Relaxed crystal structures

V2O5 (Pnma), relaxed in r2SCAN+rVV10:
{"group": "Pnma", "cell": {"a": 15.42, "b": 3.532, "c": 6.243}, "sites": [["V", "4c", 0.0457, 0.25, 0.8044], ["V", "4c", 0.1298, 0.25, 0.2569], ["O", "4c", 0.9853, 0.25, 0.1466], ["O", "4c", 0.1372, 0.25, 0.9604], ["O", "4c", 0.082, 0.25, 0.5593], ["O", "4c", 0.9099, 0.25, 0.7401], ["O", "4c", 0.228, 0.25, 0.3176]]}

V2O5 (P21/m), no spin, relaxed in r2SCAN+rVV10:
{"group": "P2_1/m", "cell": {"a": 15.495, "b": 3.532, "c": 6.241, "beta": 94.42}, "sites": [["V", "2e", 0.046, 0.25, 0.8143], ["V", "2e", 0.1288, 0.25, 0.282], ["O", "2e", 0.9852, 0.25, 0.1426], ["O", "2e", 0.138, 0.25, 0.9868], ["O", "2e", 0.0811, 0.25, 0.5752], ["O", "2e", 0.9106, 0.25, 0.7232], ["O", "2e", 0.2262, 0.25, 0.3659], ["V", "2e", 0.5452, 0.25, 0.7047], ["V", "2e", 0.6302, 0.25, 0.2679], ["O", "2e", 0.4857, 0.25, 0.3501], ["O", "2e", 0.6365, 0.25, 0.5665], ["O", "2e", 0.5817, 0.25, 0.9569], ["O", "2e", 0.4094, 0.25, 0.7423], ["O", "2e", 0.7282, 0.25, 0.2256]]}

V2O5 (C2/c), relaxed in r2SCAN+rVV10:
{"group": "C2/c", "cell": {"a": 12.271, "b": 7.173, "c": 17.443, "beta": 92.89}, "sites": [["V", "8f", 0.0167, 0.7922, 0.0391], ["V", "8f", 0.2667, 0.5422, 0.0402], ["V", "8f", 0.1363, 0.1281, 0.1149], ["V", "8f", 0.3857, 0.8816, 0.1145], ["O", "8f", 0.0979, 0.0454, 0.9872], ["O", "8f", 0.3483, 0.7965, 0.9874], ["O", "8f", 0.0602, 0.9044, 0.1221], ["O", "8f", 0.3102, 0.6576, 0.1225], ["O", "8f", 0.2075, 0.3558, 0.0714], ["O", "8f", 0.4567, 0.1055, 0.0691], ["O", "8f", 0.9913, 0.7444, 0.9182], ["O", "8f", 0.2421, 0.4944, 0.921], ["O", "8f", 0.1629, 0.1707, 0.2014], ["O", "8f", 0.406, 0.9392, 0.2]]}

V2O5 (C2/c), relaxed in r2SCAN+rVV10:
{"group": "C2/c", "cell": {"a": 12.276, "b": 7.182, "c": 16.88, "beta": 99.31}, "sites": [["V", "8f", 0.995, 0.7921, 0.0403], ["V", "8f", 0.7458, 0.5427, 0.0429], ["V", "8f", 0.898, 0.1259, 0.1196], ["V", "8f", 0.6488, 0.8835, 0.1194], ["O", "8f", 0.8981, 0.0449, 0.9864], ["O", "8f", 0.6477, 0.7969, 0.987], ["O", "8f", 0.9769, 0.9027, 0.1272], ["O", "8f", 0.7273, 0.6604, 0.1284], ["O", "8f", 0.8142, 0.3567, 0.0762], ["O", "8f", 0.5643, 0.1051, 0.0709], ["O", "8f", 0.9838, 0.7444, 0.9133], ["O", "8f", 0.7343, 0.4943, 0.9191], ["O", "8f", 0.8948, 0.1599, 0.2103], ["O", "8f", 0.6568, 0.949, 0.2082]]}

V2O5 (C2/c), relaxed in r2SCAN:
{"group": "C2/c", "cell": {"a": 12.29, "b": 7.194, "c": 18.457, "beta": 92.88}, "sites": [["V", "8f", 0.0168, 0.7922, 0.0374], ["V", "8f", 0.2668, 0.5422, 0.0378], ["V", "8f", 0.1362, 0.1296, 0.1088], ["V", "8f", 0.386, 0.8805, 0.1086], ["O", "8f", 0.0983, 0.0463, 0.9878], ["O", "8f", 0.3483, 0.7966, 0.9879], ["O", "8f", 0.0604, 0.9064, 0.1154], ["O", "8f", 0.3104, 0.6571, 0.1155], ["O", "8f", 0.2075, 0.3566, 0.0674], ["O", "8f", 0.4573, 0.1066, 0.0667], ["O", "8f", 0.9914, 0.744, 0.9234], ["O", "8f", 0.2416, 0.4939, 0.9241], ["O", "8f", 0.16, 0.1759, 0.1904], ["O", "8f", 0.4081, 0.9315, 0.1899]]}
